Relaxed structures from a DFT study of Cu at the Σ5 (001) twist grain boundary in bcc Mo

They can include metastable forms and reference structures, such as a clean host or a free molecule. Learned potentials proposed many of the starting structures, and made any amorphous part.

A slab (CuMo163), relaxed in r2SCAN with the first 32 atoms held:
164
Lattice="9.9636 0 0 0 9.9636 0 0 0 38.3" pbc="T T F"
Mo 6.091 0.108 15.738
Mo 8.925 0.887 15.743
Mo 5.013 2.987 15.703
Mo 1.109 5.09 15.738
Mo 3.943 5.869 15.743
Mo 0.031 7.969 15.703
Mo 1.841 2.189 15.95
Mo 8.189 3.787 15.952
Mo 6.823 7.171 15.95
Mo 3.207 8.769 15.952
Mo 3.747 1.057 17.239
Mo 6.282 4.921 17.241
Mo 8.729 6.039 17.239
Mo 1.3 9.903 17.241
Mo 6.525 2.136 17.725
Mo 3.495 3.86 17.706
Mo 1.543 7.118 17.725
Mo 8.477 8.842 17.706
Mo 9.441 1.721 18.032
Mo 0.591 4.265 18.031
Mo 4.458 6.703 18.032
Mo 5.572 9.247 18.031
Mo 1.653 2.368 19.405
Mo 8.374 3.621 19.4
Mo 6.635 7.35 19.405
Mo 3.392 8.603 19.4
Mo 7.506 0.505 19.589
Mo 4.61 1.551 19.585
Mo 5.417 4.436 19.588
Mo 2.524 5.487 19.589
Mo 9.592 6.533 19.585
Mo 0.435 9.418 19.588
Mo 8.779 1.109 6.5
Mo 2.244 1.885 6.504
Mo 4.792 3.099 6.501
Mo 8.225 3.88 6.504
Mo 0.805 5.09 6.501
Mo 4.242 5.868 6.501
Mo 6.786 7.078 6.504
Mo 0.255 7.859 6.501
Mo 2.803 9.074 6.504
Mo 6.231 9.85 6.5
Mo 1.016 0.008 7.944
Mo 4.031 0.987 7.944
Mo 6.992 1.999 7.941
Mo 0.047 2.98 7.939
Mo 3.007 3.991 7.942
Mo 6.024 4.974 7.945
Mo 8.987 5.984 7.945
Mo 2.04 6.968 7.942
Mo 5 7.979 7.939
Mo 8.019 8.959 7.94
Mo 6.013 0.001 9.538
Mo 8.998 0.994 9.538
Mo 2.028 1.992 9.55
Mo 5.011 2.988 9.534
Mo 8.006 3.983 9.549
Mo 1.025 4.986 9.537
Mo 4.023 5.973 9.538
Mo 7.005 6.976 9.549
Mo 0.037 7.971 9.534
Mo 3.02 8.967 9.55
Mo 4.014 0.996 11.11
Mo 7.005 1.994 11.098
Mo 0.034 2.988 11.098
Mo 3.023 3.982 11.099
Mo 6.017 4.98 11.108
Mo 8.995 5.979 11.108
Mo 2.025 6.977 11.098
Mo 5.014 7.971 11.098
Mo 8.007 8.964 11.098
Mo 1.033 9.962 11.11
Mo 6.012 0.007 12.674
Mo 8.999 0.988 12.675
Mo 2.017 1.996 12.721
Mo 5.014 2.99 12.665
Mo 8.016 3.981 12.721
Mo 1.025 4.992 12.673
Mo 4.023 5.967 12.673
Mo 6.996 6.978 12.721
Mo 0.034 7.969 12.665
Mo 3.031 8.963 12.721
Mo 7.006 2.013 14.229
Mo 0.033 2.988 14.222
Mo 3.025 3.965 14.229
Mo 2.024 6.994 14.229
Mo 5.016 7.972 14.222
Mo 8.007 8.947 14.229
Mo 1.072 0.007 14.261
Mo 3.976 0.988 14.26
Mo 6.051 4.991 14.26
Mo 8.961 5.968 14.259
Mo 2.521 0.504 21.054
Mo 9.5 1.537 21.056
Mo 6.526 2.493 21.064
Mo 3.499 3.495 21.065
Mo 0.528 4.454 21.055
Mo 7.505 5.485 21.05
Mo 4.518 6.516 21.054
Mo 1.544 7.475 21.064
Mo 8.481 8.478 21.064
Mo 5.508 9.437 21.054
Mo 1.527 2.487 22.627
Mo 8.5 3.501 22.625
Mo 6.509 7.469 22.618
Mo 3.517 8.483 22.622
Mo 7.503 0.504 22.658
Mo 4.516 1.502 22.66
Mo 5.508 4.489 22.658
Mo 2.52 5.485 22.66
Mo 9.498 6.482 22.659
Mo 0.527 9.472 22.66
Mo 2.521 0.502 24.2
Mo 9.496 1.503 24.199
Mo 6.51 2.497 24.192
Mo 3.515 3.491 24.206
Mo 0.528 4.488 24.199
Mo 7.503 5.484 24.195
Mo 4.514 6.485 24.195
Mo 1.528 7.479 24.193
Mo 8.497 8.473 24.201
Mo 5.509 9.47 24.194
Mo 7.502 0.504 25.802
Mo 4.518 1.506 25.804
Mo 1.526 2.495 25.808
Mo 8.497 3.486 25.797
Mo 5.508 4.489 25.801
Mo 2.513 5.486 25.806
Mo 9.5 6.481 25.801
Mo 6.508 7.477 25.767
Mo 3.515 8.474 25.794
Mo 0.532 9.47 25.804
Mo 9.499 1.507 27.349
Mo 6.507 2.496 27.316
Mo 0.535 4.484 27.349
Mo 7.516 5.478 27.34
Mo 4.508 6.468 27.338
Mo 1.525 7.478 27.315
Mo 8.504 8.487 27.34
Mo 5.495 9.477 27.336
Mo 2.512 0.508 27.352
Mo 3.513 3.485 27.352
Mo 6.506 7.476 28.883
Mo 7.478 0.526 28.963
Mo 4.501 1.521 28.991
Mo 1.524 2.493 28.994
Mo 8.513 3.472 28.99
Mo 5.533 4.466 28.965
Mo 2.5 5.472 28.99
Mo 9.52 6.505 28.966
Mo 3.493 8.452 28.965
Mo 0.547 9.482 28.989
Mo 6.506 2.495 30.326
Mo 1.526 7.478 30.326
Mo 2.681 0.504 30.396
Mo 9.495 1.342 30.393
Mo 3.52 3.652 30.396
Mo 0.365 4.489 30.394
Mo 7.508 5.619 30.414
Mo 4.644 6.476 30.412
Mo 8.366 8.479 30.414
Mo 5.504 9.339 30.412
Cu 1.526 2.498 31.616
Mo 6.504 7.48 31.807

A slab (CuMo163), relaxed in r2SCAN with the first 32 atoms held:
164
Lattice="9.9636 0 0 0 9.9636 0 0 0 38.3" pbc="T T F"
Mo 6.091 0.108 15.738
Mo 8.925 0.887 15.743
Mo 5.013 2.987 15.703
Mo 1.109 5.09 15.738
Mo 3.943 5.869 15.743
Mo 0.031 7.969 15.703
Mo 1.841 2.189 15.95
Mo 8.189 3.787 15.952
Mo 6.823 7.171 15.95
Mo 3.207 8.769 15.952
Mo 3.747 1.057 17.239
Mo 6.282 4.921 17.241
Mo 8.729 6.039 17.239
Mo 1.3 9.903 17.241
Mo 6.525 2.136 17.725
Mo 3.495 3.86 17.706
Mo 1.543 7.118 17.725
Mo 8.477 8.842 17.706
Mo 9.441 1.721 18.032
Mo 0.591 4.265 18.031
Mo 4.458 6.703 18.032
Mo 5.572 9.247 18.031
Mo 1.653 2.368 19.405
Mo 8.374 3.621 19.4
Mo 6.635 7.35 19.405
Mo 3.392 8.603 19.4
Mo 7.506 0.505 19.589
Mo 4.61 1.551 19.585
Mo 5.417 4.436 19.588
Mo 2.524 5.487 19.589
Mo 9.592 6.533 19.585
Mo 0.435 9.418 19.588
Mo 5.883 0.05 6.542
Mo 1.845 1.945 6.543
Mo 1.22 4.963 6.529
Mo 3.836 6.111 6.509
Mo 3.27 8.851 6.507
Cu 8.988 1.001 6.571
Mo 5.093 2.966 6.556
Mo 8.008 3.946 6.569
Mo 7.043 6.89 6.557
Mo 9.954 8.115 6.551
Mo 4.005 1.01 7.915
Mo 6.981 2.013 7.936
Mo 0.049 3.002 7.928
Mo 3.038 3.97 7.922
Mo 6.025 4.979 7.921
Mo 9.006 5.969 7.894
Mo 1.996 6.992 7.939
Mo 8.003 8.926 7.913
Mo 1.031 9.963 7.935
Mo 5.053 7.956 7.959
Mo 8.988 0.996 9.512
Mo 1.029 4.988 9.545
Mo 4.023 5.969 9.544
Mo 0.021 7.972 9.549
Mo 3.029 8.967 9.544
Mo 6.015 0.004 9.552
Mo 2.024 1.997 9.561
Mo 5.014 2.988 9.56
Mo 8.007 3.982 9.569
Mo 7.022 6.96 9.572
Mo 1.027 0 11.097
Mo 4.009 0.994 11.101
Mo 7.004 1.994 11.096
Mo 0.033 2.982 11.09
Mo 3.019 3.98 11.091
Mo 6.017 4.976 11.107
Mo 9.001 5.977 11.099
Mo 2.025 6.985 11.095
Mo 5.028 7.969 11.103
Mo 8.006 8.964 11.088
Mo 6.008 0.008 12.678
Mo 9.004 0.985 12.66
Mo 2.016 1.996 12.724
Mo 5.017 2.985 12.669
Mo 8.015 3.98 12.727
Mo 1.032 4.989 12.673
Mo 4.021 5.968 12.674
Mo 7 6.979 12.724
Mo 0.034 7.968 12.669
Mo 3.032 8.961 12.715
Mo 7.006 2.011 14.228
Mo 0.034 2.988 14.219
Mo 3.024 3.965 14.226
Mo 2.025 6.994 14.227
Mo 5.014 7.968 14.223
Mo 8.007 8.947 14.224
Mo 1.069 0.006 14.254
Mo 3.978 0.985 14.255
Mo 6.054 4.988 14.259
Mo 8.961 5.97 14.256
Mo 2.523 0.504 21.051
Mo 9.501 1.536 21.055
Mo 6.526 2.493 21.066
Mo 3.5 3.496 21.064
Mo 0.528 4.455 21.055
Mo 7.504 5.485 21.052
Mo 4.519 6.518 21.055
Mo 1.544 7.475 21.066
Mo 8.481 8.478 21.064
Mo 5.51 9.436 21.055
Mo 1.528 2.488 22.621
Mo 8.499 3.503 22.622
Mo 6.51 7.47 22.621
Mo 3.518 8.485 22.622
Mo 7.503 0.505 22.658
Mo 4.518 1.502 22.659
Mo 5.509 4.49 22.658
Mo 2.522 5.487 22.658
Mo 9.499 6.484 22.658
Mo 0.527 9.472 22.658
Mo 2.521 0.503 24.197
Mo 9.496 1.506 24.197
Mo 6.511 2.498 24.196
Mo 3.518 3.491 24.203
Mo 0.531 4.49 24.197
Mo 7.503 5.485 24.197
Mo 4.515 6.488 24.197
Mo 1.53 7.48 24.196
Mo 8.5 8.473 24.203
Mo 5.513 9.472 24.196
Mo 7.502 0.508 25.804
Mo 4.522 1.503 25.803
Mo 1.528 2.497 25.782
Mo 8.497 3.492 25.796
Mo 5.511 4.489 25.803
Mo 2.52 5.49 25.805
Mo 9.504 6.485 25.803
Mo 6.51 7.479 25.782
Mo 3.515 8.474 25.796
Mo 0.53 9.471 25.803
Mo 2.522 0.495 27.345
Mo 9.487 1.502 27.342
Mo 6.509 2.498 27.318
Mo 3.529 3.493 27.345
Mo 0.53 4.501 27.341
Mo 7.503 5.477 27.345
Mo 4.505 6.484 27.342
Mo 1.527 7.48 27.318
Mo 8.511 8.475 27.345
Mo 5.512 9.483 27.341
Mo 1.526 2.497 28.9
Mo 6.508 7.479 28.9
Mo 7.484 0.514 28.982
Mo 4.525 1.522 28.984
Mo 8.492 3.476 28.983
Mo 5.531 4.482 28.982
Mo 2.502 5.496 28.982
Mo 9.507 6.504 28.984
Mo 3.511 8.457 28.983
Mo 0.549 9.464 28.982
Mo 6.509 2.5 30.324
Mo 1.528 7.482 30.324
Mo 2.535 0.636 30.422
Mo 9.626 1.488 30.421
Mo 3.388 3.509 30.424
Mo 0.515 4.362 30.42
Mo 7.517 5.618 30.422
Mo 4.644 6.47 30.421
Mo 8.37 8.491 30.424
Mo 5.497 9.344 30.42
Mo 1.526 2.5 31.806
Mo 6.508 7.482 31.806

A slab (Mo164), relaxed in r2SCAN with the first 32 atoms held:
164
Lattice="9.9636 0 0 0 9.9636 0 0 0 38.3" pbc="T T F"
Mo 6.091 0.108 15.738
Mo 8.925 0.887 15.743
Mo 5.013 2.987 15.703
Mo 1.109 5.09 15.738
Mo 3.943 5.869 15.743
Mo 0.031 7.969 15.703
Mo 1.841 2.189 15.95
Mo 8.189 3.787 15.952
Mo 6.823 7.171 15.95
Mo 3.207 8.769 15.952
Mo 3.747 1.057 17.239
Mo 6.282 4.921 17.241
Mo 8.729 6.039 17.239
Mo 1.3 9.903 17.241
Mo 6.525 2.136 17.725
Mo 3.495 3.86 17.706
Mo 1.543 7.118 17.725
Mo 8.477 8.842 17.706
Mo 9.441 1.721 18.032
Mo 0.591 4.265 18.031
Mo 4.458 6.703 18.032
Mo 5.572 9.247 18.031
Mo 1.653 2.368 19.405
Mo 8.374 3.621 19.4
Mo 6.635 7.35 19.405
Mo 3.392 8.603 19.4
Mo 7.506 0.505 19.589
Mo 4.61 1.551 19.585
Mo 5.417 4.436 19.588
Mo 2.524 5.487 19.589
Mo 9.592 6.533 19.585
Mo 0.435 9.418 19.588
Mo 5.798 0.106 6.501
Mo 9.234 0.883 6.501
Mo 1.813 2.094 6.504
Mo 5.248 2.875 6.502
Mo 7.795 4.09 6.504
Mo 1.26 4.865 6.5
Mo 3.808 6.089 6.5
Mo 7.237 6.864 6.504
Mo 9.784 8.077 6.502
Mo 3.255 8.86 6.504
Mo 4.015 1 7.945
Mo 7.032 1.984 7.943
Mo 0.028 2.994 7.94
Mo 3.046 3.975 7.941
Mo 6.008 4.987 7.944
Mo 9.023 5.966 7.945
Mo 2.02 6.979 7.941
Mo 5.039 7.959 7.94
Mo 7.999 8.97 7.943
Mo 1.052 9.953 7.946
Mo 6.015 0.002 9.538
Mo 9.013 0.989 9.538
Mo 2.032 1.992 9.549
Mo 5.027 2.986 9.534
Mo 8.011 3.983 9.55
Mo 1.04 4.98 9.538
Mo 4.025 5.973 9.538
Mo 0.038 7.967 9.534
Mo 3.033 8.962 9.549
Mo 7.018 6.971 9.55
Mo 4.02 0.995 11.109
Mo 7.014 1.993 11.099
Mo 0.04 2.986 11.098
Mo 3.032 3.98 11.098
Mo 6.022 4.978 11.111
Mo 9.004 5.976 11.111
Mo 2.03 6.974 11.098
Mo 5.023 7.968 11.098
Mo 8.012 8.961 11.099
Mo 1.042 9.959 11.109
Mo 6.013 0.008 12.673
Mo 9.01 0.983 12.674
Mo 2.019 1.994 12.72
Mo 5.021 2.986 12.665
Mo 8.018 3.979 12.721
Mo 1.036 4.987 12.674
Mo 4.023 5.968 12.675
Mo 7.004 6.976 12.721
Mo 0.037 7.97 12.665
Mo 3.039 8.961 12.721
Mo 7.008 2.011 14.23
Mo 0.036 2.989 14.222
Mo 3.028 3.964 14.229
Mo 2.027 6.994 14.229
Mo 5.018 7.968 14.222
Mo 8.01 8.946 14.23
Mo 1.072 0.008 14.26
Mo 3.982 0.985 14.259
Mo 6.057 4.987 14.261
Mo 8.961 5.969 14.26
Mo 2.521 0.507 21.051
Mo 9.499 1.54 21.054
Mo 6.525 2.497 21.066
Mo 3.498 3.5 21.064
Mo 0.527 4.458 21.055
Mo 7.503 5.489 21.052
Mo 4.517 6.521 21.055
Mo 1.543 7.479 21.066
Mo 8.48 8.481 21.064
Mo 5.508 9.44 21.054
Mo 1.525 2.494 22.621
Mo 8.496 3.509 22.622
Mo 6.507 7.476 22.621
Mo 3.514 8.491 22.622
Mo 7.5 0.511 22.658
Mo 4.514 1.508 22.658
Mo 5.506 4.496 22.658
Mo 2.519 5.493 22.658
Mo 9.496 6.49 22.658
Mo 0.524 9.478 22.658
Mo 2.516 0.512 24.197
Mo 9.492 1.516 24.197
Mo 6.507 2.507 24.196
Mo 3.513 3.501 24.203
Mo 0.526 4.499 24.196
Mo 7.498 5.494 24.197
Mo 4.51 6.498 24.197
Mo 1.525 7.489 24.196
Mo 8.495 8.482 24.202
Mo 5.508 9.481 24.196
Mo 7.496 0.52 25.804
Mo 4.516 1.515 25.803
Mo 1.522 2.509 25.782
Mo 8.491 3.504 25.795
Mo 5.506 4.5 25.802
Mo 2.514 5.502 25.804
Mo 9.498 6.496 25.802
Mo 6.504 7.49 25.782
Mo 3.51 8.486 25.795
Mo 0.524 9.482 25.802
Mo 2.515 0.509 27.345
Mo 9.48 1.516 27.342
Mo 6.502 2.512 27.317
Mo 3.522 3.507 27.345
Mo 0.523 4.515 27.341
Mo 7.497 5.491 27.344
Mo 4.498 6.498 27.342
Mo 1.52 7.494 27.317
Mo 8.504 8.489 27.344
Mo 5.505 9.497 27.341
Mo 1.519 2.512 28.899
Mo 6.5 7.493 28.899
Mo 7.477 0.529 28.982
Mo 4.517 1.537 28.984
Mo 8.485 3.49 28.982
Mo 5.524 4.497 28.982
Mo 2.495 5.511 28.982
Mo 9.499 6.519 28.984
Mo 3.503 8.472 28.983
Mo 0.542 9.479 28.982
Mo 6.502 2.515 30.324
Mo 1.52 7.498 30.324
Mo 2.527 0.653 30.422
Mo 9.618 1.504 30.421
Mo 3.38 3.526 30.424
Mo 0.506 4.379 30.419
Mo 7.509 5.634 30.422
Mo 4.637 6.486 30.421
Mo 8.363 8.508 30.423
Mo 5.489 9.36 30.419
Mo 1.516 2.517 31.805
Mo 6.5 7.5 31.805
